Relaxed structures: P4/mbm V3B2(100) on P-4m2 HgCdTe2(001) [zincblende (100)]

5 cells of V3B2(100) on 4 of HgCdTe2(001), with [01-1] along [110]; the film is strained by +2.3% and −2.9% in the plane and +0.4% along its normal. The learned potential PET-MAD placed the film on the substrate, for up to three pairs of terminations. DFT then relaxed up to 6 Å on each side of the interface, with the rest of the substrate held and the rest of the film rigid, and the same atoms of each slab alone.

The interface (40 B, 16 Cd, 16 Hg, 32 Te and 60 V atoms), relaxed in r2SCAN+rVV10:
164
Lattice="4.6089 4.6089 0 -9.2178 9.2178 0 0 0 50.4" pbc="T T F"
Hg 0.001 0.001 7.509
Hg -4.608 4.61 7.509
Te -0.002 2.632 7.627
Te 0.002 6.585 7.617
Te -4.611 7.241 7.627
Te -4.607 11.194 7.617
Cd -2.3 6.905 9.318
Cd 2.303 6.905 9.32
Cd -6.909 11.514 9.318
Cd -2.306 11.514 9.32
Te -2.317 4.601 10.952
Te 2.315 4.601 10.953
Te -6.926 9.21 10.952
Te -2.294 9.21 10.953
Hg 0 0 12.6
Hg -4.609 4.609 12.6
Hg 0 4.609 12.6
Hg -4.609 9.218 12.6
Te 0 2.304 14.245
Te -4.609 6.913 14.245
Te 0 6.913 14.245
Te -4.609 11.522 14.245
Cd -2.305 2.304 15.877
Cd 2.304 2.304 15.877
Cd -6.913 6.913 15.877
Cd -2.304 6.913 15.877
Te -2.304 4.609 17.509
Te 2.304 4.609 17.509
Te -6.913 9.218 17.509
Te -2.304 9.218 17.509
Hg 0 0 19.155
Hg -4.609 4.609 19.155
Hg 0 4.609 19.155
Hg -4.609 9.218 19.155
Te 0 2.304 20.8
Te -4.609 6.913 20.8
Te 0 6.913 20.8
Te -4.609 11.522 20.8
Cd -2.305 2.304 22.432
Cd 2.304 2.304 22.432
Cd -6.913 6.913 22.432
Cd -2.304 6.913 22.432
Te -2.304 4.609 24.064
Te 2.304 4.609 24.064
Te -6.913 9.218 24.064
Te -2.304 9.218 24.064
Hg 0 0 25.71
Hg -4.609 4.609 25.71
Hg 0 4.609 25.71
Hg -4.609 9.218 25.71
Te 0.326 2.278 27.262
Te -4.359 6.867 27.43
Te -0.231 6.917 27.351
Te -4.924 11.578 27.355
Cd 2.365 6.796 28.252
Cd -2.355 11.368 28.292
Cd -1.961 6.733 29.738
Cd 0.78 1.25 29.884
Te -3.276 9.37 30.174
Te 0.234 4.385 30.534
Hg -6.137 8.451 30.694
Hg 2.329 6.254 30.913
Te -4.204 4.563 31.138
Te -5.296 11.938 31.376
V -1.262 5.674 32.327
V -1.974 8.197 32.266
V -2.917 11.002 32.35
V -0.173 2.55 32.368
V -8.359 9.314 32.355
B 3.236 3.991 33.121
B -3.148 4.815 33.111
B -4.115 7.608 33.132
B -5.03 10.297 33.114
B 2.35 6.722 33.159
V 1.135 4.783 33.378
V -5.302 5.696 33.421
V 0.23 7.51 33.412
V -6.18 8.416 33.492
V -7.108 11.22 33.459
V -0.625 1.079 34.231
V -1.561 3.841 34.229
V -2.498 6.624 34.205
V -3.413 9.377 34.171
V -4.321 12.146 34.178
B -0.463 5.753 34.549
B 0.469 2.995 34.559
B -1.38 8.521 34.551
B -7.814 9.432 34.59
B -2.3 11.273 34.581
V 2.596 3.703 35.216
V -3.85 4.622 35.211
V 1.675 6.459 35.234
V -4.78 7.388 35.242
V -5.693 10.159 35.232
B -0.759 2.583 35.872
B -1.687 5.347 35.86
B -2.605 8.116 35.858
B -3.53 10.87 35.852
B -4.443 13.627 35.865
V 0.365 4.496 36.249
V -0.554 7.261 36.243
V 1.292 1.729 36.259
V -7.01 8.172 36.266
V -1.476 10.017 36.253
V -2.396 3.573 37.047
V 3.138 5.415 37.044
V -3.316 6.339 37.044
V -4.239 9.102 37.044
V -5.16 11.868 37.045
B 2 3.501 37.44
B 1.077 6.267 37.443
B -5.374 7.184 37.447
B 0.158 9.031 37.439
B -6.297 9.951 37.446
V -0.149 2.783 38.086
V -1.071 5.548 38.086
V -1.992 8.313 38.086
V -8.445 9.235 38.086
V -2.914 11.079 38.086
B 3.226 3.909 38.706
B -3.227 4.831 38.706
B 2.304 6.675 38.706
B -4.149 7.596 38.706
B -5.07 10.362 38.706
V 1.16 4.756 39.11
V -5.293 5.678 39.11
V 0.238 7.522 39.11
V -6.214 8.444 39.11
V -7.136 11.209 39.11
V -0.661 1.077 39.888
V -1.582 3.842 39.888
V -2.504 6.607 39.888
V -3.426 9.373 39.888
V -4.348 12.138 39.888
B 0.46 2.987 40.348
B -0.462 5.752 40.348
B -1.383 8.518 40.348
B -7.836 9.44 40.348
B -2.305 11.283 40.348
V 2.611 3.701 40.889
V -3.841 4.623 40.889
V 1.689 6.467 40.889
V -4.763 7.388 40.889
V -5.685 10.154 40.889
B -0.812 2.56 41.573
B -1.733 5.326 41.573
B -2.655 8.091 41.573
B -3.577 10.856 41.573
B -4.499 13.622 41.573
V 1.26 1.718 42.012
V 0.338 4.483 42.012
V -0.583 7.249 42.012
V -7.036 8.171 42.012
V -1.505 10.014 42.012
V -2.509 3.532 42.685
V 3.022 5.376 42.685
V -3.431 6.297 42.685
V -4.352 9.063 42.685
V -5.274 11.828 42.685
B 2.042 3.513 42.933
B -4.41 4.434 42.933
B 1.121 6.278 42.933
B -5.332 7.2 42.933
B -6.254 9.965 42.933

The strained slab of P4/mbm V3B2(100) alone (40 B and 60 V atoms), relaxed in r2SCAN+rVV10:
100
Lattice="4.6089 4.6089 0 -9.2178 9.2178 0 0 0 24" pbc="T T F"
V -0.251 2.767 6.749
V -1.172 5.532 6.749
V -2.094 8.297 6.749
V -8.547 9.219 6.749
V -3.016 11.063 6.749
B 3.222 3.926 7.409
B -3.23 4.848 7.409
B 2.3 6.691 7.409
B -4.152 7.613 7.409
B -5.074 10.379 7.409
V 1.176 4.782 7.717
V -5.277 5.704 7.717
V 0.254 7.547 7.717
V -6.199 8.469 7.717
V -7.12 11.235 7.717
V -0.651 1.099 8.474
V -1.573 3.864 8.474
V -2.494 6.63 8.474
V -3.416 9.395 8.474
V -4.338 12.16 8.474
B 0.463 3.006 8.878
B -0.459 5.772 8.878
B -1.381 8.537 8.878
B -7.833 9.459 8.878
B -2.303 11.303 8.878
V 2.582 3.712 9.539
V -3.871 4.634 9.539
V 1.66 6.477 9.539
V -4.792 7.399 9.539
V -5.714 10.165 9.539
B -0.777 2.593 10.168
B -1.699 5.359 10.168
B -2.621 8.124 10.168
B -3.542 10.889 10.168
B -4.464 13.655 10.168
V 1.271 1.741 10.562
V 0.349 4.506 10.562
V -0.573 7.271 10.562
V -7.025 8.193 10.562
V -1.494 10.037 10.562
V -2.407 3.586 11.347
V 3.123 5.43 11.347
V -3.329 6.351 11.347
V -4.251 9.117 11.347
V -5.173 11.882 11.347
B 1.987 3.514 11.75
B 1.065 6.28 11.75
B -5.387 7.202 11.75
B 0.143 9.045 11.75
B -6.309 9.967 11.75
V -0.161 2.798 12.393
V -1.082 5.563 12.393
V -2.004 8.329 12.393
V -8.457 9.25 12.393
V -2.926 11.094 12.393
B 3.214 3.925 13.012
B -3.239 4.846 13.012
B 2.292 6.69 13.012
B -4.16 7.612 13.012
B -5.082 10.377 13.012
V 1.148 4.772 13.416
V -5.304 5.693 13.416
V 0.226 7.537 13.416
V -6.226 8.459 13.416
V -7.148 11.224 13.416
V -0.672 1.092 14.194
V -1.594 3.857 14.194
V -2.516 6.623 14.194
V -3.438 9.388 14.194
V -4.36 12.153 14.194
B 0.448 3.002 14.655
B -0.474 5.768 14.655
B -1.395 8.533 14.655
B -7.848 9.455 14.655
B -2.317 11.298 14.655
V 2.599 3.717 15.196
V -3.853 4.638 15.196
V 1.677 6.482 15.196
V -4.775 7.404 15.196
V -5.697 10.169 15.196
B -0.824 2.576 15.879
B -1.745 5.341 15.879
B -2.667 8.106 15.879
B -3.589 10.872 15.879
B -4.511 13.637 15.879
V 1.248 1.733 16.318
V 0.326 4.499 16.318
V -0.595 7.264 16.318
V -7.048 8.186 16.318
V -1.517 10.029 16.318
V -2.521 3.547 16.992
V 3.01 5.391 16.992
V -3.442 6.313 16.992
V -4.364 9.078 16.992
V -5.286 11.843 16.992
B 2.03 3.528 17.24
B -4.422 4.45 17.24
B 1.109 6.293 17.24
B -5.344 7.215 17.24
B -6.266 9.98 17.24

The interface (40 B, 16 Cd, 16 Hg, 32 Te and 60 V atoms), relaxed in r2SCAN+rVV10:
164
Lattice="4.6089 4.6089 0 -9.2178 9.2178 0 0 0 50.4" pbc="T T F"
Hg 0.001 0.001 7.439
Hg -4.608 4.61 7.439
Te 0.002 6.585 7.546
Te -4.607 11.194 7.546
Te -0.002 2.632 7.557
Te -4.611 7.241 7.557
Cd -2.3 6.905 9.247
Cd 2.303 6.905 9.25
Cd -6.909 11.514 9.247
Cd -2.306 11.514 9.25
Te -2.317 4.601 10.881
Te 2.315 4.601 10.882
Te -6.926 9.21 10.881
Te -2.294 9.21 10.882
Hg 0 0 12.529
Hg -4.609 4.609 12.529
Hg 0 4.609 12.529
Hg -4.609 9.218 12.529
Te 0 2.304 14.175
Te -4.609 6.913 14.175
Te 0 6.913 14.175
Te -4.609 11.522 14.175
Cd -2.305 2.304 15.807
Cd 2.304 2.304 15.807
Cd -6.913 6.913 15.807
Cd -2.304 6.913 15.807
Te -2.304 4.609 17.439
Te 2.304 4.609 17.439
Te -6.913 9.218 17.439
Te -2.304 9.218 17.439
Hg 0 0 19.084
Hg -4.609 4.609 19.084
Hg 0 4.609 19.084
Hg -4.609 9.218 19.084
Te 0 2.304 20.73
Te -4.609 6.913 20.73
Te 0 6.913 20.73
Te -4.609 11.522 20.73
Cd -2.305 2.304 22.362
Cd 2.304 2.304 22.362
Cd -6.913 6.913 22.362
Cd -2.304 6.913 22.362
Te -2.304 4.609 23.994
Te 2.304 4.609 23.994
Te -6.913 9.218 23.994
Te -2.304 9.218 23.994
Hg 0 0 25.64
Hg -4.609 4.609 25.64
Hg 0 4.609 25.64
Hg -4.609 9.218 25.64
Te -4.525 11.554 27.244
Te -0.157 2.264 27.294
Te -4.439 6.937 27.293
Te 0.056 6.888 27.384
Cd 2.257 2.943 28.59
Cd -6.796 7.472 28.696
Cd 2.3 5.761 28.971
Cd -2.151 7.056 29.121
Te -6.487 9.828 30.207
Te -2.473 3.545 30.624
Te -1.849 10.123 30.949
Hg 1.343 3.959 31.075
Hg -3.482 6.178 31.306
Te -4.439 12.421 31.601
V -8.048 10.297 32.535
V -1.594 2.04 32.605
V 0.258 7.561 32.558
V -2.547 8.347 32.625
V -5.314 9.387 32.582
B 3.825 4.712 32.999
B 1.117 5.586 32.983
B -1.567 6.494 33.014
B -4.462 7.488 33.024
B -7.128 8.352 33.028
V -2.37 4.269 33.438
V -5.162 5.208 33.431
V -3.277 10.72 33.391
V 0.395 3.369 33.457
V -6.12 11.672 33.493
B -0.309 1.256 34.203
B 1.519 6.786 34.192
B -1.225 7.702 34.213
B -4.004 8.645 34.218
B -6.791 9.569 34.203
V -3.178 6.508 34.525
V 2.359 4.701 34.579
V -0.404 5.597 34.551
V -5.939 7.464 34.553
V -4.095 12.99 34.558
V 0.526 8.396 35.342
V -2.24 9.311 35.341
V -5.014 10.239 35.344
V 1.438 1.945 35.364
V -1.327 2.863 35.354
B 0.581 3.982 35.733
B -2.175 4.9 35.727
B -4.943 5.819 35.719
B -3.107 11.35 35.718
B -5.866 12.277 35.737
V -0.535 0.616 36.388
V 1.307 6.15 36.388
V -1.459 7.064 36.386
V -4.221 7.984 36.39
V -6.994 8.909 36.389
B 0.175 2.765 37.014
B -2.585 3.688 37.009
B -0.741 9.215 37.003
B -3.507 10.138 37.002
B -6.272 11.059 37.012
V 2.094 3.9 37.396
V -0.671 4.823 37.398
V -3.433 5.745 37.388
V -6.201 6.665 37.389
V -4.356 12.195 37.392
V -1.593 2.056 38.216
V 0.251 7.587 38.216
V -2.514 8.509 38.216
V -5.28 9.431 38.216
V -8.045 10.352 38.216
B 3.869 4.612 38.607
B 1.104 5.534 38.607
B -1.662 6.456 38.607
B -4.427 7.378 38.607
B -7.192 8.3 38.607
V 0.385 3.381 39.219
V -2.38 4.303 39.219
V -5.146 5.225 39.219
V -3.302 10.756 39.219
V -6.067 11.677 39.219
B -0.334 1.219 39.885
B 1.509 6.75 39.885
B -1.256 7.672 39.885
B -4.021 8.594 39.885
B -6.787 9.515 39.885
V 2.366 4.715 40.261
V -0.399 5.637 40.261
V -3.164 6.558 40.261
V -5.93 7.48 40.261
V -4.086 13.011 40.261
V 1.439 1.931 41.045
V -1.326 2.852 41.045
V 0.517 8.383 41.045
V -2.248 9.305 41.045
V -5.013 10.227 41.045
B 0.604 4.037 41.412
B -2.162 4.959 41.412
B -4.927 5.88 41.412
B -3.083 11.411 41.412
B -5.849 12.333 41.412
V -0.537 0.626 42.198
V 1.307 6.156 42.198
V -1.459 7.078 42.198
V -4.224 8 42.198
V -6.989 8.922 42.198
B 0.203 2.833 42.593
B -2.563 3.754 42.593
B -0.719 9.285 42.593
B -3.484 10.207 42.593
B -6.25 11.129 42.593
V 2.053 3.78 42.981
V -0.713 4.702 42.981
V -3.478 5.624 42.981
V -6.243 6.546 42.981
V -4.4 12.076 42.981

The strained slab of P4/mbm V3B2(100) alone (40 B and 60 V atoms), relaxed in r2SCAN+rVV10:
100
Lattice="4.6089 4.6089 0 -9.2178 9.2178 0 0 0 24" pbc="T T F"
V -1.62 1.977 6.815
V 0.223 7.507 6.815
V -2.542 8.429 6.815
V -5.307 9.351 6.815
V -8.073 10.273 6.815
B 3.896 4.702 7.196
B 1.13 5.624 7.196
B -1.635 6.545 7.196
B -4.4 7.467 7.196
B -7.165 8.389 7.196
V 0.384 3.373 7.608
V -2.381 4.295 7.608
V -5.147 5.217 7.608
V -3.303 10.748 7.608
V -6.068 11.669 7.608
B -0.316 1.281 8.4
B 1.528 6.811 8.4
B -1.238 7.733 8.4
B -4.003 8.655 8.4
B -6.768 9.577 8.4
V 2.355 4.687 8.737
V -0.411 5.608 8.737
V -3.176 6.53 8.737
V -5.941 7.452 8.737
V -4.098 12.983 8.737
V 1.443 1.952 9.538
V -1.322 2.874 9.538
V 0.521 8.404 9.538
V -2.244 9.326 9.538
V -5.009 10.248 9.538
B 0.585 3.981 9.913
B -2.181 4.903 9.913
B -4.946 5.825 9.913
B -3.103 11.355 9.913
B -5.868 12.277 9.913
V -0.539 0.614 10.572
V 1.304 6.145 10.572
V -1.461 7.066 10.572
V -4.226 7.988 10.572
V -6.992 8.91 10.572
B 0.178 2.768 11.195
B -2.587 3.69 11.195
B -0.743 9.22 11.195
B -3.509 10.142 11.195
B -6.274 11.064 11.195
V 2.095 3.904 11.581
V -0.67 4.826 11.581
V -3.435 5.748 11.581
V -6.201 6.67 11.581
V -4.357 12.2 11.581
V -1.594 2.058 12.405
V 0.25 7.589 12.405
V -2.515 8.511 12.405
V -5.281 9.432 12.405
V -8.046 10.354 12.405
B 3.868 4.614 12.796
B 1.103 5.536 12.796
B -1.663 6.458 12.796
B -4.428 7.379 12.796
B -7.193 8.301 12.796
V 0.384 3.383 13.407
V -2.381 4.305 13.407
V -5.147 5.227 13.407
V -3.303 10.757 13.407
V -6.069 11.679 13.407
B -0.335 1.221 14.073
B 1.508 6.752 14.073
B -1.257 7.673 14.073
B -4.022 8.595 14.073
B -6.788 9.517 14.073
V 2.365 4.716 14.449
V -0.4 5.638 14.449
V -3.165 6.56 14.449
V -5.931 7.482 14.449
V -4.087 13.012 14.449
V 1.438 1.932 15.233
V -1.327 2.854 15.233
V 0.516 8.385 15.233
V -2.249 9.306 15.233
V -5.014 10.228 15.233
B 0.603 4.039 15.6
B -2.163 4.96 15.6
B -4.928 5.882 15.6
B -3.084 11.413 15.6
B -5.85 12.335 15.6
V -0.538 0.627 16.386
V 1.306 6.158 16.386
V -1.46 7.08 16.386
V -4.225 8.002 16.386
V -6.99 8.924 16.386
B 0.202 2.834 16.781
B -2.564 3.756 16.781
B -0.72 9.287 16.781
B -3.485 10.208 16.781
B -6.251 11.13 16.781
V 2.052 3.782 17.17
V -0.714 4.704 17.17
V -3.479 5.626 17.17
V -6.244 6.548 17.17
V -4.401 12.078 17.17

The interface (40 B, 16 Cd, 16 Hg, 32 Te and 60 V atoms), relaxed in r2SCAN+rVV10:
164
Lattice="4.6089 4.6089 0 -9.2178 9.2178 0 0 0 50.4" pbc="T T F"
Hg 0.001 0.001 7.438
Hg -4.608 4.61 7.438
Te 0.002 6.585 7.546
Te -4.607 11.194 7.546
Te -0.002 2.632 7.556
Te -4.611 7.241 7.556
Cd -2.3 6.905 9.247
Cd 2.303 6.905 9.249
Cd -6.909 11.514 9.247
Cd -2.306 11.514 9.249
Te -2.317 4.601 10.881
Te 2.315 4.601 10.882
Te -6.926 9.21 10.881
Te -2.294 9.21 10.882
Hg 0 0 12.529
Hg -4.609 4.609 12.529
Hg 0 4.609 12.529
Hg -4.609 9.218 12.529
Te 0 2.304 14.174
Te -4.609 6.913 14.174
Te 0 6.913 14.174
Te -4.609 11.522 14.174
Cd -2.305 2.304 15.806
Cd 2.304 2.304 15.806
Cd -6.913 6.913 15.806
Cd -2.304 6.913 15.806
Te -2.304 4.609 17.438
Te 2.304 4.609 17.438
Te -6.913 9.218 17.438
Te -2.304 9.218 17.438
Hg 0 0 19.084
Hg -4.609 4.609 19.084
Hg 0 4.609 19.084
Hg -4.609 9.218 19.084
Te 0 2.304 20.73
Te -4.609 6.913 20.73
Te 0 6.913 20.73
Te -4.609 11.522 20.73
Cd -2.305 2.304 22.361
Cd 2.304 2.304 22.361
Cd -6.913 6.913 22.361
Cd -2.304 6.913 22.361
Te -2.304 4.609 23.993
Te 2.304 4.609 23.993
Te -6.913 9.218 23.993
Te -2.304 9.218 23.993
Hg 0 0 25.639
Hg -4.609 4.609 25.639
Hg 0 4.609 25.639
Hg -4.609 9.218 25.639
Te -0.201 6.909 27.182
Te -0.003 2.295 27.277
Te -4.976 6.913 27.339
Te -4.387 11.502 27.44
Cd 2.177 6.19 28.535
Cd 2.374 3.362 28.566
Cd -2.607 6.57 28.71
Cd -3.478 10.632 30.05
Te -0.965 8.643 30.295
Te -1.554 4.283 30.354
Te -6.645 10.228 30.373
Hg -4.423 7.35 30.931
Hg 0.946 5.586 30.951
Te 3.968 4.525 31.221
B -2.537 4.294 32.309
B -5.213 5.252 32.272
B -6.156 11.622 32.266
B 0.338 3.303 32.359
B -3.344 10.764 32.356
V -1.611 2.242 32.478
V 1.135 1.346 32.633
V 0.23 7.792 32.595
V -2.533 8.782 32.553
V -5.207 9.661 32.587
V 2.077 4.116 33.322
V -0.674 5.029 33.32
V -3.469 5.985 33.369
V -6.185 6.897 33.36
V -4.3 12.418 33.376
B -1.536 7.111 33.736
B -0.601 0.674 33.835
B 1.245 6.188 33.769
B -4.275 8.044 33.796
B -7.029 8.95 33.772
V 0.091 2.771 34.43
V -2.652 3.693 34.373
V -0.808 9.23 34.366
V -3.561 10.15 34.424
V -6.325 11.07 34.369
B 3.592 4.014 34.99
B 0.824 4.936 34.977
B -1.933 5.863 34.977
B -4.695 6.787 35.008
B -7.441 7.711 35.014
V 2.732 6.067 35.425
V -0.025 6.98 35.41
V -2.78 7.91 35.428
V -5.543 8.836 35.435
V -8.314 9.75 35.431
V 1.825 3.316 36.198
V -0.945 4.235 36.19
V -3.7 5.159 36.203
V -1.856 10.687 36.209
V -4.619 11.616 36.202
B -0.094 2.171 36.621
B -2.861 3.098 36.605
B -1.006 8.629 36.605
B -3.774 9.547 36.621
B -6.538 10.478 36.606
V 3.798 4.62 37.24
V 1.032 5.541 37.234
V -1.729 6.464 37.231
V -4.492 7.385 37.242
V -7.258 8.309 37.242
B 0.32 3.397 37.879
B -2.445 4.319 37.879
B -5.211 5.24 37.879
B -3.367 10.771 37.879
B -6.133 11.693 37.879
V 1.171 1.342 38.268
V -1.595 2.264 38.268
V 0.249 7.795 38.268
V -2.517 8.717 38.268
V -5.282 9.639 38.268
V 2.092 4.109 39.065
V -0.673 5.03 39.065
V -3.438 5.952 39.065
V -6.204 6.874 39.065
V -4.36 12.405 39.065
B -0.604 0.627 39.465
B 1.24 6.158 39.465
B -1.526 7.079 39.465
B -4.291 8.001 39.465
B -7.056 8.923 39.465
V 0.117 2.796 40.088
V -2.649 3.718 40.088
V -0.805 9.249 40.088
V -3.57 10.171 40.088
V -6.336 11.092 40.088
B 3.586 3.985 40.765
B 0.821 4.907 40.765
B -1.944 5.829 40.765
B -4.71 6.75 40.765
B -7.475 7.672 40.765
V 2.731 6.026 41.141
V -0.035 6.947 41.141
V -2.8 7.869 41.141
V -5.565 8.791 41.141
V -8.331 9.713 41.141
V 1.811 3.272 41.907
V -0.954 4.194 41.907
V -3.719 5.116 41.907
V -1.876 10.647 41.907
V -4.641 11.569 41.907
B -0.085 2.188 42.194
B -2.85 3.11 42.194
B -1.007 8.64 42.194
B -3.772 9.562 42.194
B -6.537 10.484 42.194
V 3.86 4.827 42.879
V 1.095 5.749 42.879
V -1.671 6.67 42.879
V -4.436 7.592 42.879
V -7.201 8.514 42.879

The strained slab of P4/mbm V3B2(100) alone (40 B and 60 V atoms), relaxed in r2SCAN+rVV10:
100
Lattice="4.6089 4.6089 0 -9.2178 9.2178 0 0 0 24" pbc="T T F"
B 0.278 3.408 6.719
B -2.487 4.329 6.719
B -0.644 9.86 6.719
B -3.409 10.782 6.719
B -6.175 11.704 6.719
V 1.179 1.503 7
V -1.586 2.424 7
V 0.257 7.955 7
V -2.508 8.877 7
V -5.273 9.799 7
V 2.063 4.155 7.657
V -0.702 5.077 7.657
V -3.467 5.999 7.657
V -6.233 6.921 7.657
V -4.389 12.451 7.657
B -0.625 0.701 8.1
B 1.219 6.232 8.1
B -1.547 7.154 8.1
B -4.312 8.075 8.1
B -7.077 8.997 8.1
V 0.074 2.797 8.783
V -2.691 3.719 8.784
V -0.848 9.25 8.784
V -3.613 10.172 8.783
V -6.378 11.093 8.784
B 3.564 4.048 9.326
B 0.798 4.969 9.326
B -1.967 5.891 9.326
B -4.732 6.813 9.326
B -7.498 7.735 9.326
V 2.704 6.077 9.795
V -0.061 6.998 9.795
V -2.827 7.92 9.795
V -5.592 8.842 9.795
V -8.357 9.764 9.795
V 1.792 3.344 10.558
V -0.973 4.266 10.558
V -3.738 5.187 10.558
V -1.895 10.718 10.558
V -4.66 11.64 10.558
B -0.128 2.193 10.979
B -2.893 3.115 10.979
B -1.05 8.646 10.979
B -3.815 9.568 10.979
B -6.58 10.489 10.979
V 3.762 4.643 11.598
V 0.997 5.565 11.598
V -1.768 6.487 11.598
V -4.534 7.409 11.598
V -7.299 8.331 11.598
B 0.282 3.421 12.24
B -2.483 4.342 12.24
B -5.248 5.264 12.24
B -3.405 10.795 12.24
B -6.17 11.716 12.24
V 1.133 1.366 12.629
V -1.632 2.288 12.629
V 0.211 7.819 12.629
V -2.554 8.74 12.629
V -5.319 9.662 12.629
V 2.055 4.132 13.426
V -0.711 5.054 13.426
V -3.476 5.976 13.426
V -6.241 6.897 13.426
V -4.398 12.428 13.426
B -0.641 0.65 13.826
B 1.202 6.181 13.826
B -1.563 7.103 13.826
B -4.329 8.025 13.826
B -7.094 8.947 13.826
V 0.079 2.82 14.449
V -2.686 3.742 14.449
V -0.843 9.273 14.449
V -3.608 10.194 14.449
V -6.373 11.116 14.449
B 3.549 4.009 15.127
B 0.783 4.93 15.127
B -1.982 5.852 15.127
B -4.747 6.774 15.127
B -7.513 7.696 15.127
V 2.693 6.049 15.502
V -0.072 6.971 15.502
V -2.838 7.893 15.502
V -5.603 8.815 15.502
V -8.368 9.736 15.502
V 1.774 3.296 16.268
V -0.992 4.218 16.268
V -3.757 5.14 16.268
V -1.913 10.67 16.268
V -4.679 11.592 16.268
B -0.122 2.212 16.555
B -2.888 3.133 16.555
B -1.044 8.664 16.555
B -3.81 9.586 16.555
B -6.575 10.508 16.555
V 3.822 4.851 17.24
V 1.057 5.772 17.24
V -1.708 6.694 17.24
V -4.473 7.616 17.24
V -7.239 8.538 17.24
